Relaxed structures from a DFT study of an O vacancy in amorphous In-Ga-Zn oxide (In:Ga:Zn = 3:1:1)

They can include metastable forms and reference structures, such as a clean host or a free molecule. Learned potentials proposed many of the starting structures, and made any amorphous part.

A periodic cell (Ga14In42O97Zn14, charge +2), relaxed in r2SCAN:
167
Lattice="12.9117 0 0 0 12.9117 0 0 0 12.9117" pbc="T T T"
O 10.637 3.134 0.127
O 2.386 5.466 0.067
O 0.614 3.468 0.233
O 10.047 7.829 0.155
O 12.307 6.059 0.395
Zn 8.778 9.376 0.434
In 6.043 11.25 0.491
O 2.101 8.284 0.562
O 8.127 12.298 0.563
O 11.006 12.748 0.591
In 12.155 1.785 0.746
O 4.895 8.755 0.81
O 8.847 5.56 0.874
In 3.694 6.904 1.074
O 3.888 11.522 1.051
In 7.265 1.214 1.219
O 0.883 0.517 1.257
O 12.078 9.503 1.304
In 3.995 0.787 1.451
In 12.79 11.566 1.504
In 0.876 5.252 1.613
Ga 7.034 5.929 1.582
In 10.711 6.427 1.631
In 9.232 3.634 1.694
O 5.197 5.541 1.706
O 3.18 2.817 1.808
Zn 0.856 8.632 2.023
O 9.329 10.2 2.108
In 9.622 12.401 2.219
O 9.028 1.622 2.44
O 5.78 0.915 2.564
O 10.805 4.611 2.64
O 6.268 10.787 2.594
O 7.453 4.352 2.689
O 7.167 7.495 2.682
O 2.76 5.986 2.789
Zn 2.954 11.121 2.764
In 5.535 8.83 2.872
O 1.097 10.453 2.943
O 12.193 1.916 3.02
O 0.113 7.101 3.028
Zn 10.939 9.617 3.028
In 4.077 4.303 3.086
O 2.926 0.157 3.204
In 1.59 2.095 3.176
O 11.404 11.766 3.183
O 10.227 7.523 3.303
O 0.869 4.161 3.424
O 3.64 9.415 3.391
Zn 7.952 10.35 3.436
Zn 6.164 12.491 3.883
O 8.218 12.247 3.998
In 11.793 3.756 4.22
Zn 9.034 2.023 4.349
Ga 6.994 4.277 4.448
In 8.438 7.511 4.379
In 12.04 0.36 4.539
O 3.269 2.865 4.478
In 1.525 6.289 4.451
Ga 11.603 7.295 4.599
O 11.754 9.12 4.748
O 5.247 4.796 4.809
O 1.064 1.076 5.011
O 7.258 2.539 5.015
In 0.582 10.183 5.017
O 8.218 9.47 5.113
O 9.818 3.678 5.218
O 5.558 8.365 5.158
In 3.144 0.275 5.283
O 12.412 5.734 5.258
O 10.157 0.798 5.391
O 7.671 5.803 5.356
In 3.651 9.238 5.44
O 5.03 12.256 5.393
O 1.701 8.272 5.475
Zn 5.544 6.457 5.753
O 2.439 11.022 5.792
O 12.505 11.784 5.948
In 9.109 11.933 5.873
O 10.092 7.248 5.975
O 12.139 2.773 6.141
O 2.844 5.831 6.051
In 3.336 3.718 6.344
In 9.356 5.241 6.551
Zn 6.806 9.288 6.557
Ga 7.218 1.89 6.708
Ga 0.833 1.974 6.713
O 2.742 1.492 6.949
Zn 10.372 2.198 6.945
O 7.67 0.041 7.029
Ga 9.927 8.781 7.076
O 10.122 10.655 7.102
In 12.763 4.865 7.18
O 5.499 1.642 7.281
O 1.453 3.66 7.335
In 2.134 7.269 7.44
In 5.518 12.357 7.462
O 5.616 6.854 7.611
O 3.3 9.06 7.65
Ga 2.422 10.714 7.674
O 8.217 8.613 7.774
O 8.476 2.556 7.88
O 10.875 4.551 7.867
O 0.198 6.806 7.886
O 6.038 10.4 7.885
In 11.852 11.764 7.916
O 4.469 4.059 8.074
O 10.441 0.629 8.27
O 0.295 0.953 8.267
O 3.552 11.999 8.256
O 0.769 10.58 8.404
O 8.526 5.494 8.469
O 10.917 8.644 8.68
Ga 4.677 5.746 8.76
In 2.268 0.647 8.868
Ga 5.044 2.468 8.865
In 7.238 7.224 8.985
In 8.325 0.549 9.1
O 3.196 6.744 9.24
Zn 7.424 4.104 9.324
Ga 10.12 4.693 9.529
Zn 3.993 8.638 9.518
O 6.168 12.73 9.575
In 12.188 7.288 9.694
In 11.715 1.172 9.924
O 3.744 1.708 9.864
O 6.566 2.512 9.908
O 6.102 5.556 9.937
In 9.591 9.587 9.945
In 6.452 10.648 9.983
O 8.519 11.386 10.084
O 11.757 11.797 10.061
O 5.812 8.622 10.208
O 11.192 3.274 10.375
O 8.49 7.906 10.52
In 0.674 10.63 10.535
O 0.627 5.913 10.614
O 2.126 12.37 10.607
O 10.788 6.012 10.675
O 8.761 4.324 10.846
O 2.489 9.163 10.753
O 9.467 1.103 10.883
In 4.38 0.085 11.041
O 12.555 8.8 11.137
In 2.162 7.039 11.393
O 4.874 11.006 11.519
O 12.862 1.19 11.648
Ga 9.423 2.791 11.681
Zn 6.152 2.528 11.806
In 12.287 4.611 11.753
Zn 5.377 5.431 11.779
In 8.905 6.381 11.836
O 4.275 7.058 11.863
In 9.699 12.179 11.899
O 4.684 3.708 12.031
O 10.141 10.154 11.95
Ga 5.903 8.221 12.126
Ga 1.396 0.183 12.255
O 2.984 1.175 12.496
O 7.116 9.675 12.47
O 6.832 6.628 12.619
Ga 11.461 8.953 12.583
In 3.089 10.026 12.647
O 1.113 11.174 12.637
O 5.663 0.688 12.702
In 2.762 3.346 12.694
O 7.871 2.732 12.861

A periodic cell (Ga14In42O97Zn14, charge +2), relaxed in HSE06:
167
Lattice="12.9117 0 0 0 12.9117 0 0 0 12.9117" pbc="T T T"
O 10.633 3.09 0.143
O 2.384 5.471 0.08
O 0.627 3.466 0.205
O 10.06 7.823 0.156
O 12.282 6.005 0.412
Zn 8.783 9.364 0.455
In 6.032 11.233 0.506
O 2.108 8.288 0.552
O 8.108 12.293 0.577
O 10.98 12.743 0.585
In 12.174 1.776 0.73
O 4.891 8.739 0.821
O 8.845 5.555 0.865
O 3.886 11.518 1.048
In 3.691 6.907 1.07
O 0.865 0.486 1.221
In 7.257 1.206 1.213
O 12.081 9.518 1.283
In 3.982 0.788 1.464
In 12.783 11.565 1.481
In 0.881 5.253 1.6
Ga 7.023 5.933 1.582
In 10.697 6.4 1.634
In 9.216 3.62 1.673
O 5.186 5.554 1.711
O 3.178 2.823 1.833
Zn 0.854 8.636 2.012
O 9.333 10.212 2.12
In 9.622 12.407 2.225
O 9.009 1.616 2.445
O 5.777 0.897 2.547
O 6.273 10.775 2.602
O 7.456 4.356 2.678
O 10.75 4.596 2.664
O 7.154 7.491 2.691
O 2.754 6.008 2.792
Zn 2.946 11.129 2.764
In 5.532 8.833 2.876
O 1.089 10.459 2.931
O 12.242 1.923 3.02
O 0.112 7.104 3.02
Zn 10.952 9.623 3.008
In 4.069 4.344 3.096
O 2.923 0.176 3.221
In 1.609 2.143 3.23
O 11.414 11.792 3.164
O 10.229 7.503 3.297
O 0.843 4.193 3.408
O 3.649 9.426 3.392
Zn 7.96 10.352 3.454
Zn 6.162 12.492 3.885
O 8.232 12.236 4.015
In 11.787 3.758 4.211
Zn 9.04 2.037 4.352
Ga 7.003 4.282 4.437
In 1.506 6.285 4.439
In 8.448 7.498 4.363
In 12.062 0.36 4.523
O 3.231 2.963 4.488
Ga 11.601 7.301 4.592
O 11.764 9.12 4.717
O 5.271 4.825 4.78
O 1.069 1.077 5.025
O 7.277 2.56 5.04
In 0.578 10.181 4.997
O 8.189 9.421 5.107
O 5.527 8.365 5.159
In 3.12 0.23 5.307
O 9.834 3.676 5.254
O 12.402 5.743 5.258
O 7.704 5.799 5.344
O 10.186 0.808 5.372
In 3.622 9.2 5.423
O 5.028 12.295 5.402
O 1.684 8.266 5.47
Zn 5.595 6.463 5.746
O 2.436 10.998 5.773
O 12.516 11.78 5.933
In 9.136 11.971 5.879
O 10.095 7.26 5.981
O 12.161 2.792 6.126
O 2.774 5.818 6.058
In 3.287 3.729 6.375
In 9.374 5.256 6.558
Zn 6.793 9.286 6.564
Ga 7.227 1.895 6.725
Ga 0.831 1.976 6.727
O 2.744 1.501 6.937
Zn 10.388 2.211 6.938
O 7.687 0.043 7.027
Ga 9.907 8.786 7.085
O 10.135 10.655 7.06
In 12.761 4.87 7.169
O 5.517 1.642 7.298
O 1.429 3.656 7.379
In 2.117 7.264 7.442
In 5.521 12.371 7.461
O 5.645 6.839 7.609
O 3.291 9.042 7.635
Ga 2.428 10.695 7.656
O 8.209 8.626 7.802
O 8.481 2.525 7.911
O 10.884 4.55 7.87
O 0.199 6.792 7.912
O 6.032 10.421 7.88
In 11.868 11.745 7.898
O 4.456 4.058 8.069
O 3.538 12.007 8.2
O 10.464 0.62 8.261
O 0.317 0.953 8.271
O 0.785 10.568 8.395
O 8.536 5.487 8.467
Ga 4.685 5.744 8.745
O 10.888 8.652 8.696
In 2.282 0.64 8.86
Ga 5.04 2.472 8.868
In 7.246 7.212 8.99
In 8.356 0.527 9.085
O 3.206 6.739 9.218
Zn 7.434 4.108 9.343
Ga 10.136 4.681 9.534
Zn 3.994 8.618 9.52
O 6.18 12.739 9.566
In 12.178 7.301 9.697
In 11.733 1.144 9.917
O 3.75 1.688 9.857
O 6.535 2.547 9.922
O 6.099 5.566 9.931
In 9.556 9.564 9.962
In 6.431 10.666 9.965
O 11.803 11.799 10.018
O 8.506 11.366 10.087
O 5.817 8.642 10.22
O 11.204 3.264 10.389
O 8.486 7.877 10.529
In 0.682 10.633 10.518
O 0.627 5.955 10.642
O 2.149 12.372 10.6
O 10.8 6.007 10.667
O 2.497 9.161 10.759
O 9.468 1.079 10.877
O 8.785 4.312 10.852
In 4.386 0.099 11.061
O 12.54 8.818 11.124
In 2.169 7.052 11.407
O 4.889 11.026 11.527
O 12.864 1.175 11.636
Ga 9.443 2.77 11.677
In 12.312 4.612 11.737
Zn 6.143 2.54 11.818
Zn 5.367 5.439 11.769
In 8.915 6.369 11.841
O 4.268 7.064 11.862
O 10.125 10.161 11.943
In 9.649 12.175 11.925
O 4.672 3.719 12.051
Ga 5.908 8.221 12.135
Ga 1.402 0.176 12.242
O 2.983 1.177 12.514
O 7.111 9.663 12.514
O 6.831 6.623 12.623
Ga 11.451 8.967 12.57
In 3.081 10.033 12.64
O 1.12 11.163 12.611
O 5.656 0.704 12.706
In 2.769 3.346 12.722
O 7.882 2.711 12.861

A periodic cell (Ga14In42O97Zn14, charge +2), relaxed in r2SCAN:
167
Lattice="12.9117 0 0 0 12.9117 0 0 0 12.9117" pbc="T T T"
O 0.682 3.414 0.091
O 2.443 5.451 0.059
O 10.676 3.066 0.173
O 12.261 5.945 0.319
O 10.108 7.859 0.257
O 2.141 8.272 0.486
In 12.207 1.74 0.603
Zn 8.794 9.342 0.556
In 6.099 11.236 0.607
O 10.984 12.737 0.636
O 8.081 12.326 0.691
O 4.918 8.792 0.816
O 8.911 5.582 0.902
In 3.704 6.926 1.125
O 3.964 11.488 1.134
O 0.87 0.479 1.159
In 7.258 1.294 1.258
O 12.067 9.535 1.269
In 3.975 0.743 1.49
In 0.895 5.242 1.529
Ga 7.062 5.916 1.537
In 12.811 11.546 1.464
In 9.247 3.629 1.653
O 5.208 5.545 1.7
In 10.842 6.43 1.732
O 3.197 2.777 1.8
Zn 0.837 8.562 1.895
O 9.283 10.223 2.244
In 9.642 12.407 2.317
O 9.055 1.611 2.475
O 5.77 0.902 2.57
O 7.417 4.287 2.601
O 7.192 7.49 2.599
O 10.777 4.558 2.662
O 6.399 10.796 2.741
O 2.765 5.971 2.833
O 0.111 6.984 2.76
O 1.126 10.363 2.848
Zn 2.998 10.968 2.791
In 5.619 8.861 2.878
Zn 10.931 9.568 3.016
In 4.065 4.301 3.06
O 2.852 0.08 3.209
O 12.378 1.799 3.192
O 11.462 11.706 3.181
In 1.638 2.08 3.273
O 0.844 4.163 3.355
O 10.122 7.475 3.374
O 3.658 9.21 3.352
Zn 8.054 10.394 3.76
Zn 6.273 12.564 3.918
In 11.819 3.715 4.18
O 8.299 12.313 4.199
Zn 9.132 2.045 4.37
Ga 6.946 4.173 4.351
In 1.365 6.169 4.41
In 8.279 7.477 4.39
O 3.209 2.895 4.473
In 12.189 0.15 4.587
O 5.224 4.637 4.836
Ga 11.284 7.304 4.845
O 11.667 9.081 4.763
O 7.267 2.429 4.876
In 0.628 9.945 4.883
O 5.819 8.397 5.081
O 1.215 0.909 5.218
O 12.188 5.763 5.153
O 9.927 3.603 5.317
O 7.619 5.695 5.266
In 3.114 12.837 5.289
O 10.421 0.926 5.428
O 1.521 8.078 5.417
In 3.654 8.722 5.371
O 8.344 9.349 5.361
O 5.121 12.387 5.402
O 2.531 10.725 5.564
Zn 5.625 6.428 5.773
O 3.711 6.673 5.979
O 12.686 11.547 5.964
O 9.883 7.242 6.14
In 9.131 12.393 6.144
O 12.423 3.033 6.194
In 3.467 3.842 6.277
O 1.722 5.113 6.354
Ga 0.79 1.887 6.737
Ga 6.992 2.157 6.657
In 9.123 5.104 6.653
Zn 6.633 9.226 6.738
Zn 10.545 2.442 6.944
Ga 9.641 8.981 6.927
In 12.671 5.008 7.078
O 10.02 10.842 7.05
O 7.573 0.398 7.19
O 5.285 1.782 7.245
O 2.389 2.391 7.418
In 2.169 7.096 7.389
O 7.917 3.463 7.5
Ga 2.472 10.674 7.457
In 5.459 12.49 7.465
O 5.965 7.044 7.634
O 3.332 9.051 7.601
O 3.218 12.385 7.575
O 10.85 4.394 7.854
O 0.146 6.893 7.868
O 5.846 10.509 7.933
In 11.952 11.07 7.854
O 4.566 4.24 8.043
O 8.195 9.001 8.101
O 0.221 0.95 8.254
O 10.047 1.135 8.316
O 0.947 10.358 8.402
O 10.989 8.966 8.516
O 8.747 5.769 8.612
Ga 4.86 5.942 8.668
In 2.225 0.844 8.909
Ga 5.028 2.624 8.884
O 3.303 6.776 9.201
In 7.403 7.342 9.155
In 8.108 0.688 9.306
Zn 7.453 4.239 9.275
Zn 4.022 8.694 9.438
Ga 10.17 4.757 9.54
In 12.174 7.431 9.637
O 6 12.759 9.575
In 11.602 1.028 9.797
O 6.679 2.466 9.833
O 11.774 11.711 9.84
O 3.789 1.787 9.903
O 6.183 5.614 9.936
In 9.583 9.741 9.885
In 6.412 10.684 10.002
O 8.415 11.513 10.163
O 5.838 8.658 10.258
O 11.199 3.284 10.415
O 0.688 6.016 10.537
In 0.803 10.603 10.5
O 2.231 12.377 10.488
O 10.875 6.083 10.635
O 8.65 8.02 10.661
O 2.575 9.186 10.744
O 8.801 4.352 10.846
O 9.457 1.092 10.971
In 4.411 0.153 11.105
O 12.535 8.88 11.109
In 2.26 7.043 11.356
O 12.836 1.052 11.51
In 12.398 4.638 11.634
O 4.922 11.06 11.591
Ga 9.535 2.832 11.656
Zn 6.246 2.562 11.78
Zn 5.415 5.451 11.76
O 4.739 3.708 11.937
In 9.026 6.413 11.891
O 4.328 7.061 11.903
O 10.105 10.218 11.95
In 9.557 12.204 12.037
Ga 1.417 0.15 12.177
Ga 5.946 8.235 12.17
O 2.994 1.13 12.498
Ga 11.423 9.018 12.545
O 6.889 6.628 12.6
O 7.156 9.677 12.573
In 3.187 10.013 12.649
O 1.203 11.164 12.569
O 5.698 0.78 12.713
In 2.838 3.33 12.677
O 7.929 2.749 12.851

A periodic cell (Ga14In42O97Zn14, charge +2), relaxed in HSE06:
167
Lattice="12.9117 0 0 0 12.9117 0 0 0 12.9117" pbc="T T T"
O 2.429 5.453 0.067
O 10.652 3.019 0.176
O 12.18 5.853 0.295
O 10.139 7.862 0.275
In 12.206 1.73 0.452
O 2.158 8.285 0.459
Zn 8.818 9.329 0.607
O 10.946 12.732 0.63
In 6.096 11.184 0.655
O 8.048 12.306 0.711
O 4.907 8.79 0.823
O 8.907 5.588 0.909
O 0.815 0.494 1.109
In 3.686 6.911 1.1
O 3.968 11.517 1.119
O 12.077 9.58 1.245
In 7.253 1.282 1.251
In 0.856 5.225 1.449
In 3.985 0.772 1.495
Ga 7.03 5.898 1.51
In 12.788 11.583 1.452
In 9.236 3.614 1.633
O 5.182 5.548 1.682
In 10.832 6.406 1.742
O 3.195 2.795 1.824
Zn 0.845 8.595 1.846
O 9.29 10.231 2.297
In 9.639 12.41 2.338
O 9.037 1.594 2.484
O 5.78 0.854 2.562
O 7.41 4.267 2.56
O 7.145 7.457 2.622
O 10.731 4.541 2.68
O 0.108 6.981 2.655
O 1.116 10.393 2.837
O 6.393 10.74 2.772
Zn 2.976 11.037 2.757
O 2.797 6.047 2.883
In 5.574 8.828 2.873
Zn 10.978 9.611 2.999
In 4.04 4.352 3.061
O 2.854 0.144 3.228
O 11.475 11.747 3.184
O 12.456 1.792 3.328
In 1.666 2.135 3.35
O 0.8 4.197 3.273
O 3.648 9.313 3.35
O 10.107 7.482 3.367
Zn 8.047 10.367 3.809
Zn 6.27 12.528 3.925
In 11.805 3.691 4.168
O 8.301 12.28 4.229
Ga 6.959 4.16 4.31
In 1.262 6.154 4.314
Zn 9.131 2.025 4.381
In 8.284 7.427 4.361
O 3.158 3.059 4.533
In 12.229 0.135 4.64
O 5.267 4.705 4.741
O 11.777 9.036 4.683
O 7.267 2.435 4.89
Ga 11.227 7.325 4.853
In 0.679 9.935 4.859
O 12.124 5.783 5.099
O 5.612 8.3 5.057
O 7.671 5.658 5.243
O 1.266 0.913 5.3
O 9.936 3.577 5.329
In 3.127 12.844 5.311
O 10.438 0.901 5.435
O 1.699 8.015 5.39
In 3.642 8.879 5.362
O 8.171 9.244 5.399
O 5.107 12.349 5.413
O 2.514 10.75 5.59
Zn 5.652 6.413 5.726
O 12.712 11.494 5.967
O 12.441 3.07 6.195
O 1.618 5.206 6.247
O 9.873 7.28 6.157
In 9.148 12.397 6.164
In 3.437 4.013 6.353
O 3.919 6.188 6.643
Ga 6.991 2.137 6.666
In 9.098 5.052 6.666
Ga 0.836 1.968 6.761
Zn 6.55 9.093 6.84
Zn 10.577 2.43 6.943
O 10.058 10.777 6.899
In 12.612 5.066 7.025
Ga 9.556 8.972 6.958
O 7.599 0.375 7.204
O 5.32 1.697 7.279
In 2.148 7.089 7.411
O 2.402 2.504 7.472
O 7.913 3.439 7.512
O 3.337 9.031 7.545
Ga 2.472 10.678 7.49
In 5.474 12.46 7.474
O 6.124 7.191 7.57
O 3.216 12.381 7.593
O 10.844 4.407 7.849
In 11.945 10.942 7.829
O 0.129 6.918 7.869
O 5.796 10.485 7.959
O 4.672 4.161 8.088
O 8.214 9.065 8.216
O 0.265 1.033 8.271
O 10.054 1.121 8.316
Ga 4.817 5.996 8.415
O 0.959 10.292 8.403
O 10.972 8.984 8.545
O 8.741 5.762 8.602
In 2.249 0.875 8.91
Ga 5.061 2.574 8.901
O 3.312 6.82 9.231
In 7.415 7.336 9.201
In 8.107 0.694 9.319
Zn 7.403 4.26 9.265
Zn 4.048 8.689 9.445
Ga 10.152 4.767 9.534
In 12.172 7.456 9.643
O 6.018 12.747 9.581
In 11.616 0.975 9.745
O 6.127 5.683 9.799
O 11.827 11.698 9.764
O 3.82 1.745 9.918
O 6.713 2.453 9.854
In 9.557 9.719 9.927
In 6.415 10.694 10.005
O 8.412 11.508 10.187
O 5.858 8.687 10.296
O 11.184 3.299 10.416
O 0.696 6.07 10.542
In 0.813 10.618 10.49
O 2.241 12.384 10.476
O 10.882 6.095 10.602
O 8.666 7.989 10.698
O 2.598 9.224 10.738
O 8.793 4.365 10.849
O 9.455 1.081 10.971
In 4.434 0.151 11.134
O 12.531 8.905 11.104
In 2.296 7.068 11.311
O 12.837 1.004 11.449
Ga 9.533 2.831 11.636
In 12.417 4.652 11.559
Zn 5.38 5.486 11.607
O 4.962 11.077 11.624
Zn 6.239 2.599 11.795
O 4.723 3.744 11.907
In 9.049 6.397 11.912
O 4.322 7.08 11.912
O 10.101 10.233 11.956
In 9.506 12.206 12.058
Ga 1.434 0.141 12.157
Ga 5.961 8.226 12.193
O 2.99 1.133 12.514
Ga 11.421 9.041 12.537
O 6.879 6.599 12.577
O 7.169 9.642 12.648
In 3.197 10.025 12.639
O 1.218 11.169 12.559
O 5.678 0.856 12.723
In 2.858 3.334 12.685
O 7.937 2.737 12.859
O 0.697 3.407 12.894

A periodic cell (Ga14In42O97Zn14, charge +2), relaxed in r2SCAN:
167
Lattice="12.9117 0 0 0 12.9117 0 0 0 12.9117" pbc="T T T"
O 2.446 5.447 0.09
O 10.678 3.07 0.195
O 0.68 3.425 0.168
O 10.099 7.846 0.264
O 12.282 5.97 0.364
O 2.147 8.266 0.513
Zn 8.794 9.341 0.54
In 6.095 11.237 0.603
O 11.001 12.741 0.63
In 12.217 1.748 0.661
O 8.094 12.321 0.688
O 4.925 8.781 0.834
O 8.912 5.57 0.917
In 3.715 6.919 1.143
O 3.957 11.483 1.133
O 0.877 0.462 1.18
In 7.266 1.28 1.277
O 12.074 9.511 1.288
In 3.982 0.738 1.504
In 12.815 11.525 1.466
In 0.905 5.251 1.582
Ga 7.076 5.92 1.577
In 9.253 3.626 1.692
O 5.221 5.542 1.727
In 10.824 6.428 1.744
O 3.213 2.778 1.838
Zn 0.848 8.553 1.931
O 9.292 10.215 2.228
In 9.645 12.397 2.3
O 9.065 1.603 2.489
O 5.773 0.903 2.587
O 7.432 4.294 2.64
O 7.212 7.489 2.646
O 10.795 4.56 2.68
O 6.395 10.797 2.734
O 0.133 6.985 2.822
Zn 2.999 10.963 2.794
O 2.778 5.96 2.855
In 5.63 8.853 2.895
O 1.129 10.36 2.87
Zn 10.927 9.554 3.025
In 4.089 4.301 3.103
O 2.862 0.073 3.217
O 12.379 1.825 3.17
O 11.456 11.702 3.168
In 1.659 2.094 3.298
O 0.868 4.16 3.41
O 10.131 7.475 3.393
O 3.677 9.224 3.382
Zn 8.056 10.388 3.727
Zn 6.273 12.552 3.924
In 11.828 3.735 4.212
O 8.302 12.308 4.189
Zn 9.131 2.007 4.397
Ga 6.966 4.186 4.393
In 12.177 0.18 4.536
O 3.247 2.864 4.517
In 1.409 6.184 4.457
In 8.298 7.513 4.451
Ga 11.314 7.3 4.848
O 11.668 9.086 4.774
O 7.275 2.431 4.894
O 5.24 4.643 4.877
In 0.62 9.953 4.913
O 5.857 8.415 5.113
O 1.228 0.922 5.202
O 12.207 5.757 5.191
O 9.935 3.583 5.333
O 7.644 5.707 5.3
In 3.125 12.826 5.289
In 3.67 8.759 5.404
O 8.398 9.429 5.372
O 5.13 12.371 5.414
O 10.408 0.879 5.455
O 1.515 8.098 5.458
O 2.528 10.73 5.593
Zn 5.617 6.44 5.804
O 3.695 6.714 5.942
O 12.686 11.606 5.911
O 9.901 7.255 6.146
In 9.136 12.283 6.124
O 12.415 3.006 6.226
In 3.46 3.783 6.332
O 1.755 5.097 6.383
Ga 0.756 1.823 6.744
Ga 7.023 2.135 6.673
In 9.148 5.101 6.674
Zn 6.726 9.308 6.705
Zn 10.526 2.422 6.958
Ga 9.756 8.968 7.02
In 12.701 4.983 7.11
O 7.609 0.369 7.189
O 10.119 10.855 7.16
O 5.305 1.775 7.259
In 2.187 7.094 7.406
O 2.297 2.393 7.501
O 7.955 3.432 7.526
Ga 2.469 10.686 7.487
In 5.475 12.487 7.478
O 3.315 9.062 7.643
O 3.232 12.396 7.582
O 5.94 6.978 7.67
O 10.865 4.393 7.881
O 0.178 6.859 7.908
O 5.871 10.511 7.934
In 12.038 11.488 7.867
O 4.543 4.205 8.093
O 8.211 8.993 8.08
O 0.17 0.772 8.206
O 10.09 1.125 8.356
O 0.913 10.48 8.405
O 8.753 5.758 8.633
O 10.947 8.827 8.593
Ga 4.858 5.901 8.73
In 2.215 0.812 8.929
Ga 5.051 2.595 8.914
In 7.402 7.343 9.141
O 3.303 6.76 9.226
In 8.133 0.665 9.31
Zn 7.463 4.227 9.29
Zn 4.02 8.676 9.466
Ga 10.177 4.748 9.566
O 6.019 12.749 9.588
In 12.17 7.392 9.665
In 11.589 1.09 9.884
O 3.798 1.753 9.907
O 6.695 2.45 9.857
In 9.61 9.729 9.905
O 11.748 11.752 9.924
O 6.195 5.588 9.979
In 6.426 10.671 10.012
O 8.433 11.5 10.175
O 5.834 8.651 10.266
O 11.216 3.28 10.441
In 0.775 10.587 10.513
O 2.224 12.373 10.513
O 0.683 5.988 10.579
O 10.869 6.057 10.689
O 8.618 8.019 10.676
O 2.556 9.173 10.756
O 8.801 4.337 10.863
O 9.456 1.098 10.997
In 4.413 0.139 11.12
O 12.543 8.857 11.131
In 2.253 7.03 11.382
O 12.879 1.11 11.538
O 4.913 11.045 11.589
Ga 9.511 2.829 11.7
In 12.388 4.633 11.696
Zn 6.242 2.547 11.8
Zn 5.423 5.438 11.801
In 9.005 6.408 11.899
O 4.329 7.052 11.917
O 4.737 3.693 11.966
O 10.117 10.201 11.972
In 9.581 12.191 12.033
Ga 1.422 0.149 12.203
Ga 5.947 8.229 12.178
O 3 1.134 12.52
O 6.887 6.629 12.636
Ga 11.431 8.991 12.565
O 7.15 9.682 12.567
O 1.194 11.157 12.577
O 5.706 0.751 12.731
In 2.835 3.332 12.717
In 3.18 10.003 12.655
O 7.919 2.749 12.882
